Relaxed surfaces of CaAu2O2 (I41/amd)

Miller indices refer to the conventional cell with roughly a = 5.5 Å, c = 10.0 Å. A slab's termination, or an adsorbate's site, needn't be the most stable one. Unless it was free, the lattice is the bulk crystal's, which may come from another functional.

A (101) slab (24 Au, 12 Ca and 24 O atoms), relaxed in r2SCAN+rVV10 with the first 26 atoms held:
60
Lattice="6.3777 0 0 -1.3207 10.1703 0 0 0 29.8018" pbc="T T F"
Ca 0.991 4.264 12.437
Ca 3.519 9.349 12.437
O -0.09 1.63 12.555
O 2.438 6.716 12.555
Au 4.51 2.514 13.053
Au 0.66 7.6 13.053
O 2.732 3.399 13.552
O 5.26 8.484 13.552
Ca 1.651 0.765 13.669
Ca 4.179 5.85 13.669
O -0.457 4.984 14.783
O 2.071 10.069 14.783
Au 5.17 0.601 15.517
Au 0.056 3.143 15.517
Au 3.245 3.143 15.517
Au 1.321 5.686 15.517
Au -0.604 8.228 15.517
Au 2.585 8.228 15.517
O 0.57 1.302 16.25
O 3.099 6.387 16.25
Ca 2.311 0.436 17.365
Ca 4.84 5.522 17.365
O 3.759 2.888 17.482
O -0.09 7.973 17.482
Au 1.981 3.772 17.98
Au 4.51 8.857 17.98
O -0.501 5.558 7.466
Ca 0.727 7.373 7.537
O 1.656 9.378 7.624
Au 1.433 0.394 8.039
Au 4.008 5.808 7.987
O -0.162 1.61 8.498
O 2.069 5.985 8.563
Ca 0.585 4.075 8.73
Ca 3.455 9.813 8.811
Au -0.156 1.626 10.52
O 2.103 3.532 10.523
Au 2.244 6.505 10.513
O 4.685 8.652 10.517
Au 4.037 4.162 10.62
Au 5.33 6.722 10.63
Au 0.269 9.233 10.64
Au 2.823 1.648 10.654
O -0.415 4.79 10.747
O 2.188 9.917 10.757
Ca 1.831 7.281 18.334
O 2.621 9.433 18.359
O 0.131 4.488 18.491
Ca 5.592 2.305 18.802
O 1.05 1.012 19.281
Au 2.702 1.862 20.138
Au -0.52 5.674 20.198
O 2.471 6.501 20.411
Au 3.342 4.643 20.485
O 4.333 2.896 20.642
Au -0.504 9.785 20.708
Au 2.56 9.662 20.811
Au 4.106 7.473 21.213
Ca 1.122 7.362 21.98
O -0.764 8.39 22.134

A (101) slab (12 Au, 6 Ca and 12 O atoms), relaxed in r2SCAN+rVV10 with the first 10 atoms held:
30
Lattice="5.6791 0 0 -2.8395 5.7107 0 0 0 28.6875" pbc="T T F"
O 1.42 0.195 12.437
Au 0 1.475 13.171
Au 2.84 1.475 13.171
Au 1.42 4.33 13.171
O 4.259 2.755 13.904
Ca -1.42 4.699 15.018
O 1.42 4.904 15.136
Au 1.42 2.918 15.634
O 1.42 0.933 16.133
Ca 4.259 1.138 16.25
O 1.42 3.127 7.633
Au 4.259 1.133 8.103
Au -0.008 4.435 8.155
Au 2.848 4.435 8.155
O -1.42 5.611 9.062
Ca 1.42 2.067 9.696
O 4.259 2.179 10.063
Au 4.259 0.243 10.734
Ca -1.42 4.196 11.016
O 1.42 3.923 11.181
O -1.42 2.944 17.564
Au 1.42 1.277 18.149
Au 0.018 4.245 18.242
Au 2.821 4.245 18.242
O 1.42 5.391 19.254
Ca 4.259 1.902 19.765
O 1.42 1.707 20.183
Au -1.42 5.461 20.834
Ca 1.42 3.771 20.938
O -1.42 3.515 21.243

A (100) slab (32 Au, 16 Ca and 32 O atoms), relaxed in r2SCAN+rVV10 with the first 36 atoms held:
80
Lattice="9.9094 0 0 0 11.3582 0 0 0 26.3782" pbc="T T F"
Au 0 0 11.769
O 3.952 1.42 11.769
Ca 6.193 1.42 11.769
O 8.435 1.42 11.769
Au 0 2.84 11.769
O 1.475 4.259 11.769
Ca 3.716 4.259 11.769
O 5.957 4.259 11.769
Au 0 5.679 11.769
O 3.952 7.099 11.769
Ca 6.193 7.099 11.769
O 8.435 7.099 11.769
Au 0 8.519 11.769
O 1.475 9.938 11.769
Ca 3.716 9.938 11.769
O 5.957 9.938 11.769
Au 2.477 1.42 13.189
Au 7.432 4.259 13.189
Au 2.477 7.099 13.189
Au 7.432 9.938 13.189
Au 4.955 0 14.609
O 1.002 1.42 14.609
O 6.43 1.42 14.609
Ca 8.671 1.42 14.609
Au 4.955 2.84 14.609
Ca 1.239 4.259 14.609
O 3.48 4.259 14.609
O 8.907 4.259 14.609
Au 4.955 5.679 14.609
O 1.002 7.099 14.609
O 6.43 7.099 14.609
Ca 8.671 7.099 14.609
Au 4.955 8.519 14.609
Ca 1.239 9.938 14.609
O 3.48 9.938 14.609
O 8.907 9.938 14.609
Au 2.785 1.544 8.07
Au 7.124 9.814 8.07
O 0.906 2.299 8.192
O 9.003 9.059 8.192
Au 4.955 0 8.764
Ca 8.702 2.118 8.853
O 8.86 4.424 8.899
O 1.049 6.934 8.899
Ca 1.208 9.24 8.853
O 6.452 1.383 9.013
Ca 1.264 4.475 9.024
Ca 8.646 6.883 9.024
O 3.457 9.975 9.013
Au 5.015 2.828 9.063
Au 4.894 8.531 9.063
Au 4.955 5.679 9.172
O 3.546 4.217 9.373
O 6.364 7.141 9.373
Au 7.363 4.322 10.253
Au 2.547 7.036 10.253
Au 1.971 1.395 10.509
Au 7.938 9.963 10.509
Au 6.926 4.284 15.869
Au 2.984 7.074 15.869
Au 2.408 1.357 16.125
Au 7.502 10.001 16.125
O 8.501 1.462 17.005
O 1.409 9.896 17.005
Au 0 0 17.206
Au 0.061 2.852 17.315
Au 9.849 8.507 17.315
Ca 6.219 1.204 17.354
O 1.497 4.296 17.365
O 8.412 7.063 17.365
Ca 3.691 10.154 17.354
O 3.905 1.255 17.479
Ca 3.747 3.561 17.525
Ca 6.162 7.797 17.525
O 6.004 10.103 17.479
Au 0 5.679 17.614
O 5.861 3.38 18.186
O 4.049 7.978 18.186
Au 7.74 4.135 18.308
Au 2.169 7.223 18.308
